Relaxed point defects in CdAl4As4Se (R3m)

Each is one defect in a periodic cell, named by the atoms that it adds and removes. Nearby atoms may have rearranged, and its site needn't be the most stable one. Unless it was free, the lattice is the bulk crystal's, which may come from another functional.

Al in place of one Se atom (Al29As28Cd7Se6, charge +2, atomic moments summing to 0.4 μB), relaxed in r2SCAN:
70
Lattice="-8.1004 -7.0151 0 2.0251 -10.5227 0 0 -2.3384 16.7838" pbc="T T T"
Cd -8.032 -7.172 0.04
Cd -2.207 -3.515 0.003
Cd -4.516 -13.424 0.14
Cd -6.115 -10.693 0.064
Cd -2.064 -10.397 0.05
Cd -3.908 -7.033 0.063
Cd 0.465 -6.459 0.144
As -6.083 -17.511 2.597
As -4.056 -13.995 2.627
As -6.082 -10.535 2.649
As -2.024 -10.496 2.611
As -4.077 -6.988 2.608
As -0.005 -6.993 2.632
As -2.019 -3.494 2.576
Al -6.07 -15.174 3.4
Al -4.036 -11.68 3.431
Al 0.007 -11.689 3.363
Al -6.092 -8.17 3.37
Al -2.042 -8.164 3.369
Al -0.016 -4.677 3.423
Al -4.029 -4.646 3.359
As -0.005 -11.689 5.829
As -6.082 -8.192 5.837
As -2.033 -8.175 5.834
As -4.054 -4.669 5.829
As -6.075 -15.208 5.856
As -4.045 -11.681 5.882
As -0.011 -4.678 5.87
Al -4.036 -16.377 6.614
Al -6.072 -12.869 6.63
Al -2.012 -12.866 6.634
Al -0.007 -9.356 6.613
Al -4.047 -9.346 6.639
Al -2.032 -5.849 6.634
Al -0.006 -2.345 6.617
As -4.025 -16.391 9.091
As -6.077 -12.886 9.099
As -2.015 -12.885 9.106
As -4.049 -9.367 9.111
As -0.017 -9.374 9.088
As -2.029 -5.866 9.109
As -0.008 -2.388 9.09
Al -6.066 -17.573 9.728
Al -4.043 -14.053 9.86
Al -6.064 -10.552 9.868
Al -2.028 -10.555 9.884
Al -4.029 -7.045 9.908
Al 0.006 -7.043 9.87
Al -2.028 -3.544 9.905
As -6.07 -17.667 12.246
As -4.033 -14.066 12.348
As -6.078 -10.59 12.35
As -2.042 -10.56 12.369
As -0.015 -7.063 12.365
As -4.017 -7.046 12.397
As -2.031 -3.591 12.398
Al -6.061 -15.255 12.956
Al -0.034 -11.775 13.077
Al -4.054 -11.739 13.142
Al -6.013 -8.27 13.074
Al -2.043 -15.24 13.196
Al -2.003 -8.242 13.194
Al 0.02 -4.735 13.162
Al -6.029 -17.057 14.883
Se 0.176 -11.486 15.506
Se -6.168 -7.974 15.502
Se -2.2 -15.101 15.607
Se -4.166 -11.694 15.562
Se -1.87 -8.238 15.606
Se -0.012 -4.808 15.569

Al in place of one Se atom (Al29As28Cd7Se6, charge -2, atomic moments summing to 0.4 μB), loosely relaxed in r2SCAN:
70
Lattice="-8.1004 -7.0151 0 2.0251 -10.5227 0 0 -2.3384 16.7838" pbc="T T T"
Cd -4.049 -13.573 0.143
Cd -6.115 -11.098 0.121
Cd 0.041 -6.545 0.163
As -6.082 -17.54 2.499
As -2.045 -10.554 2.536
As -4.063 -7.042 2.548
As -1.996 -3.537 2.555
As -4.008 -14.06 2.696
As -6.078 -10.537 2.672
As -0.043 -7.049 2.704
Al 0.01 -11.705 3.296
Al -6.09 -8.189 3.339
Al -6.069 -15.226 3.352
Al -4.043 -11.717 3.409
Al -2.057 -8.235 3.367
Al -4.008 -4.712 3.359
Al 0.011 -4.706 3.421
As -6.077 -15.224 5.836
As 0.005 -11.705 5.785
As -6.084 -8.189 5.823
As -2.055 -8.225 5.846
As -4.032 -4.709 5.834
As -4.041 -11.705 5.873
As -0.006 -4.701 5.877
Al -4.041 -16.386 6.632
Al -6.065 -12.89 6.642
Al -1.997 -12.886 6.61
Al -0.002 -9.381 6.621
Al -2.024 -5.885 6.638
Al 0.001 -2.359 6.608
Al -4.069 -9.375 6.655
As -4.053 -16.397 9.091
As -6.075 -12.899 9.105
As -1.995 -12.877 9.068
As -4.063 -9.376 9.112
As -0.011 -9.383 9.085
As -2.042 -5.872 9.088
As 0.002 -2.39 9.055
Al -6.076 -17.604 9.853
Al -4.011 -14.052 9.875
Al -6.076 -10.561 9.908
Al -2.026 -10.553 9.908
Al -4.053 -7.042 9.915
Al -0.019 -7.041 9.892
Al -2.009 -3.539 9.903
As -6.08 -17.621 12.268
As -4.017 -14.054 12.307
As -0.032 -7.03 12.326
As -6.079 -10.554 12.362
As -2.033 -10.559 12.368
As -4.066 -7.046 12.364
As -2.013 -3.532 12.363
Al -6.072 -15.251 13.014
Al -2.006 -15.228 13.156
Al -4.054 -11.74 13.171
Al 0.01 -11.717 13.178
Al -6.089 -8.218 13.181
Al -2.031 -8.216 13.156
Al 0.011 -4.713 13.192
Al -6.052 -15.522 15.424
Se -1.846 -15.229 15.532
Se -0.063 -11.525 15.545
Se -2.178 -8.269 15.533
Se -6.079 -8.028 15.547
Se -4.208 -11.843 15.551
Se 0.172 -4.67 15.569
Cd 1.982 -12.755 16.647
Cd -2.033 -12.846 16.686
Cd -4.224 -9.475 16.722
Cd -1.845 -5.915 16.721

Al in place of one Cd atom (Al29As28Cd6Se7, charge +1), relaxed in r2SCAN:
70
Lattice="-8.1004 -7.0151 0 2.0251 -10.5227 0 0 -2.3384 16.7838" pbc="T T T"
Cd -4.091 -14.008 0.031
Cd -2.04 -10.57 0.032
Cd -6.022 -10.509 0.026
Cd -4.031 -7.016 0.038
Cd -0.004 -7.001 0.032
Cd -2.044 -3.509 0.037
As -6.08 -17.538 2.325
As -4.053 -14.03 2.597
As -6.083 -10.531 2.593
As -2.037 -10.521 2.596
As -4.053 -7.009 2.601
As -0.015 -7.018 2.597
As -2.027 -3.512 2.601
Al -6.077 -15.217 3.308
Al 0.012 -11.685 3.309
Al -6.085 -8.184 3.31
Al -4.052 -11.696 3.379
Al -2.029 -8.189 3.382
Al -4.049 -4.677 3.38
Al 0 -4.684 3.379
As -6.081 -15.22 5.791
As -4.056 -11.692 5.84
As 0.016 -11.675 5.792
As -6.098 -8.174 5.793
As -2.033 -8.184 5.847
As -4.055 -4.67 5.844
As -0.008 -4.68 5.844
Al -4.052 -16.372 6.621
Al -6.075 -12.88 6.611
Al -2.008 -12.849 6.612
Al -4.062 -9.351 6.619
Al 0.004 -9.353 6.629
Al -2.029 -5.849 6.643
Al 0.002 -2.337 6.619
As -4.054 -16.37 9.096
As -6.079 -12.869 9.09
As -2.016 -12.852 9.091
As -4.055 -9.353 9.101
As 0 -9.342 9.108
As -2.037 -5.849 9.119
As -0.002 -2.335 9.095
Al -6.073 -17.539 9.89
Al -4.04 -14.03 9.877
Al -6.073 -10.531 9.879
Al -2.012 -10.523 9.9
Al -4.061 -7.025 9.91
Al 0.002 -7.005 9.909
Al -2.019 -3.508 9.891
As -6.078 -17.53 12.376
As -4.049 -14.027 12.357
As -6.07 -10.529 12.368
As -2.004 -10.525 12.393
As -4.073 -7.032 12.402
As -0.005 -6.993 12.4
As -2.033 -3.512 12.378
Al -6.068 -15.188 13.148
Al -4.031 -11.698 13.146
Al -2.034 -15.21 13.15
Al 0.03 -11.71 13.159
Al -6.102 -8.207 13.159
Al -2.021 -8.185 13.158
Al 0.005 -4.648 13.16
Se -6.099 -15.171 15.55
Se -4.011 -11.673 15.549
Se -2.048 -15.233 15.552
Se 0.104 -11.765 15.633
Se -6.196 -8.252 15.633
Se -2.026 -8.175 15.561
Se 0.004 -4.546 15.634
Al -0.003 -2.34 16.614

Se in place of one As atom (Al64As63Cd16Se17, charge +1), relaxed in r2SCAN:
160
Lattice="-16.2007 0 0 -8.1004 -14.0302 0 -8.1004 4.6767 16.7838" pbc="T T T"
Cd -18.22 -10.519 0
Cd -14.184 -10.52 -0.001
Cd -16.201 -7.023 -0.001
As -22.273 -10.533 2.571
As -18.224 -10.524 2.58
As -14.18 -10.522 2.58
As -10.136 -10.531 2.57
As -20.252 -7.016 2.579
As -16.202 -7.022 2.58
As -12.151 -7.017 2.578
As -8.1 -7.017 2.577
As -18.213 -3.51 2.572
As -14.188 -3.512 2.571
As -10.128 -3.51 2.577
As -6.074 -3.508 2.577
Se -16.201 -0.001 2.557
As -12.155 0.011 2.571
As -8.102 -0.001 2.578
As -4.048 0.01 2.571
Al -20.242 -11.685 3.371
Al -16.201 -11.695 3.362
Al -12.164 -11.686 3.371
Al -24.305 -11.612 3.388
Al -22.279 -8.179 3.36
Al -18.229 -8.185 3.362
Al -14.175 -8.184 3.362
Al -10.122 -8.177 3.36
Al -20.256 -4.677 3.36
Al -16.2 -4.693 3.371
Al -12.145 -4.678 3.361
Al -8.1 -4.677 3.355
Al -18.297 -1.209 3.389
Al -14.104 -1.212 3.389
Al -10.122 -1.176 3.36
Al -6.08 -1.175 3.36
As -24.302 -11.704 5.833
As -20.248 -11.689 5.832
As -16.202 -11.693 5.829
As -12.155 -11.689 5.832
As -22.277 -8.183 5.825
As -18.227 -8.182 5.829
As -14.174 -8.184 5.829
As -10.125 -8.183 5.825
As -20.251 -4.676 5.825
As -16.2 -4.68 5.832
As -12.149 -4.676 5.825
As -8.1 -4.676 5.822
As -18.214 -1.162 5.834
As -14.187 -1.162 5.832
As -10.126 -1.169 5.825
As -6.075 -1.17 5.825
Al -16.201 -9.352 6.621
Al -24.301 -9.344 6.621
Al -20.252 -9.348 6.624
Al -12.15 -9.348 6.626
Al -22.278 -5.843 6.624
Al -18.229 -5.846 6.625
Al -14.171 -5.847 6.624
Al -10.122 -5.844 6.624
Al -16.2 -2.352 6.634
Al -20.257 -2.341 6.621
Al -12.145 -2.341 6.62
Al -8.101 -2.34 6.622
Al -18.238 1.178 6.632
Al -14.164 1.178 6.632
Al -10.123 1.168 6.626
Al -6.079 1.168 6.625
As -24.3 -9.354 9.085
As -20.248 -9.353 9.089
As -16.2 -9.353 9.087
As -12.151 -9.354 9.091
As -22.273 -5.847 9.089
As -18.223 -5.846 9.09
As -14.175 -5.847 9.089
As -10.127 -5.847 9.089
As -20.249 -2.337 9.084
As -16.2 -2.338 9.095
As -12.15 -2.338 9.084
As -8.1 -2.335 9.088
As -18.225 1.17 9.093
As -14.175 1.17 9.093
As -10.125 1.171 9.091
As -6.075 1.171 9.09
Al -26.325 -10.519 9.885
Al -22.275 -10.519 9.884
Al -18.223 -10.52 9.886
Al -14.177 -10.521 9.886
Al -24.3 -7.013 9.881
Al -20.249 -7.015 9.886
Al -16.2 -7.017 9.886
Al -12.151 -7.015 9.887
Al -22.276 -3.507 9.881
Al -18.227 -3.508 9.885
Al -14.172 -3.508 9.884
Al -10.124 -3.507 9.881
Al -20.252 0 9.885
Al -16.2 0.001 9.889
Al -12.148 -0.001 9.884
Al -8.1 0.002 9.886
As -24.3 -7.014 12.35
As -26.323 -10.523 12.353
As -22.275 -10.523 12.353
As -18.223 -10.521 12.36
As -14.175 -10.521 12.36
As -20.253 -7.012 12.358
As -16.199 -7.016 12.36
As -12.144 -7.012 12.358
As -22.275 -3.507 12.35
As -18.225 -3.505 12.353
As -14.174 -3.506 12.353
As -10.123 -3.507 12.351
As -20.248 0 12.353
As -16.199 0.001 12.357
As -12.15 0 12.353
As -8.099 -0.004 12.358
Al -26.321 -8.184 13.136
Al -22.278 -8.184 13.135
Al -18.227 -8.181 13.13
Al -14.171 -8.181 13.13
Al -24.3 -4.676 13.133
Al -20.25 -4.672 13.135
Al -16.2 -4.673 13.131
Al -12.149 -4.672 13.135
Al -22.272 -1.17 13.135
Al -18.224 -1.168 13.139
Al -14.174 -1.168 13.14
Al -10.127 -1.17 13.135
Al -20.247 2.339 13.132
Al -16.199 2.339 13.139
Al -12.151 2.338 13.132
Al -8.099 2.336 13.131
Se -30.341 -8.163 15.548
Se -26.318 -8.176 15.535
Se -22.283 -8.177 15.534
Se -18.261 -8.163 15.549
Se -28.341 -4.673 15.535
Se -24.301 -4.676 15.532
Se -20.261 -4.673 15.534
Se -16.201 -4.67 15.532
Se -26.322 -1.178 15.535
Se -22.277 -1.177 15.535
Se -18.227 -1.169 15.537
Se -14.173 -1.17 15.537
Se -24.299 2.299 15.549
Se -20.243 2.337 15.532
Se -16.199 2.341 15.537
Se -12.154 2.335 15.532
Cd -16.201 -9.353 16.616
Cd -18.232 -5.809 16.773
Cd -14.173 -5.809 16.774
Cd -20.25 -2.338 16.781
Cd -16.201 -2.331 16.78
Cd -12.152 -2.337 16.781
Cd -22.244 1.149 16.773
Cd -10.154 1.148 16.774
Cd -18.219 1.165 16.78
Cd -14.182 1.165 16.78
Cd -20.218 4.662 16.774
Cd -16.202 4.675 16.782
Cd -12.186 4.66 16.773

As in place of one Se atom (Al64As65Cd16Se15, charge -1), relaxed in r2SCAN:
160
Lattice="-16.2007 0 0 -8.1004 -14.0302 0 -8.1004 4.6767 16.7838" pbc="T T T"
Cd -22.273 -10.521 0.007
Cd -10.123 -10.527 0.007
Cd -18.226 -3.504 0.006
Cd -14.177 -3.514 0.007
Cd -16.202 0 0.006
Cd -12.157 -0.004 0.007
Cd -4.056 0.002 0.006
As -22.276 -10.529 2.59
As -18.235 -10.529 2.577
As -14.17 -10.53 2.578
As -10.127 -10.53 2.59
As -20.25 -7.017 2.572
As -16.202 -7.008 2.578
As -12.152 -7.019 2.572
As -8.101 -7.018 2.581
As -18.222 -3.507 2.59
As -14.181 -3.509 2.59
As -10.127 -3.51 2.581
As -6.076 -3.509 2.581
As -16.202 -0.002 2.588
As -12.156 0 2.591
As -8.103 0 2.572
As -4.048 0.001 2.59
Al -24.301 -11.692 3.367
Al -20.241 -11.687 3.368
Al -16.203 -11.683 3.352
Al -12.163 -11.687 3.368
Al -22.271 -8.185 3.357
Al -18.218 -8.19 3.352
Al -14.185 -8.191 3.352
Al -10.13 -8.186 3.357
Al -20.249 -4.682 3.357
Al -16.201 -4.691 3.368
Al -12.153 -4.683 3.357
Al -8.101 -4.678 3.359
Al -18.229 -1.171 3.367
Al -14.176 -1.172 3.367
Al -10.124 -1.167 3.357
Al -6.08 -1.166 3.356
As -24.301 -11.694 5.838
As -20.255 -11.695 5.841
As -16.201 -11.691 5.831
As -12.147 -11.693 5.841
As -22.274 -8.184 5.831
As -18.225 -8.185 5.831
As -14.177 -8.185 5.831
As -10.126 -8.184 5.831
As -20.251 -4.678 5.831
As -16.201 -4.672 5.841
As -12.151 -4.679 5.831
As -8.1 -4.676 5.832
As -18.225 -1.168 5.838
As -14.178 -1.169 5.838
As -10.125 -1.169 5.831
As -6.077 -1.167 5.831
Al -24.3 -9.352 6.626
Al -20.248 -9.353 6.629
Al -16.201 -9.353 6.63
Al -12.153 -9.352 6.629
Al -22.276 -5.845 6.631
Al -18.225 -5.848 6.628
Al -14.177 -5.848 6.629
Al -10.126 -5.846 6.631
Al -20.252 -2.338 6.626
Al -16.202 -2.337 6.636
Al -12.15 -2.339 6.626
Al -8.1 -2.337 6.632
Al -18.225 1.17 6.636
Al -14.176 1.169 6.637
Al -10.123 1.171 6.629
Al -6.077 1.172 6.629
As -24.301 -9.355 9.091
As -20.251 -9.352 9.098
As -16.2 -9.354 9.1
As -12.149 -9.351 9.098
As -22.277 -5.846 9.098
As -18.228 -5.847 9.098
As -14.174 -5.846 9.098
As -10.125 -5.845 9.098
As -20.25 -2.338 9.091
As -16.201 -2.337 9.103
As -12.151 -2.338 9.091
As -8.1 -2.34 9.098
As -18.223 1.169 9.102
As -14.176 1.167 9.103
As -10.123 1.167 9.098
As -6.076 1.168 9.098
Al -26.324 -10.521 9.894
Al -22.277 -10.522 9.894
Al -18.226 -10.524 9.893
Al -14.174 -10.522 9.893
Al -24.302 -7.019 9.901
Al -20.254 -7.014 9.901
Al -16.201 -7.014 9.893
Al -12.148 -7.012 9.901
Al -22.272 -3.506 9.903
Al -18.227 -3.507 9.893
Al -14.174 -3.506 9.893
Al -10.129 -3.504 9.902
Al -20.25 -0.001 9.893
Al -16.2 0.001 9.901
Al -12.15 -0.002 9.894
Al -8.099 -0.003 9.901
As -26.324 -10.522 12.359
As -22.276 -10.523 12.359
As -18.226 -10.524 12.362
As -14.172 -10.523 12.362
As -24.301 -7.014 12.356
As -20.253 -7.015 12.368
As -16.2 -7.013 12.361
As -12.148 -7.013 12.367
As -22.275 -3.51 12.358
As -18.225 -3.507 12.359
As -14.174 -3.505 12.359
As -10.123 -3.508 12.357
As -20.248 -0.002 12.358
As -16.199 0 12.368
As -12.149 -0.002 12.36
As -8.097 -0.003 12.368
Al -18.228 -8.183 13.145
Al -14.173 -8.181 13.146
Al -16.199 -4.671 13.144
Al -18.224 -1.17 13.149
Al -14.173 -1.168 13.149
Al -20.246 2.336 13.144
Al -16.2 2.34 13.149
Al -12.154 2.336 13.144
Al -8.098 2.336 13.146
Al -26.317 -8.183 13.155
Al -22.286 -8.183 13.156
Al -24.3 -4.677 13.206
Al -20.254 -4.67 13.156
Al -12.144 -4.668 13.155
Al -22.269 -1.178 13.155
Al -10.126 -1.177 13.156
Se -30.382 -8.183 15.543
Se -26.357 -8.191 15.542
Se -22.255 -8.191 15.544
Se -18.223 -8.189 15.542
Se -28.37 -4.69 15.543
Se -20.231 -4.7 15.543
Se -16.2 -4.678 15.54
Se -18.229 -1.175 15.545
Se -14.166 -1.17 15.545
Se -26.312 -1.14 15.544
Se -22.277 -1.147 15.542
Se -24.297 2.344 15.543
Se -20.252 2.337 15.54
Se -16.203 2.346 15.545
Se -12.149 2.341 15.54
As -24.304 -4.677 15.562
Cd -24.309 -9.317 16.765
Cd -26.237 -5.794 16.757
Cd -22.374 -5.792 16.759
Cd -28.314 -2.35 16.765
Cd -24.297 -2.448 16.758
Cd -20.279 -2.365 16.765
Cd -16.197 -2.339 16.781
Cd -18.228 1.165 16.781
Cd -14.178 1.172 16.781
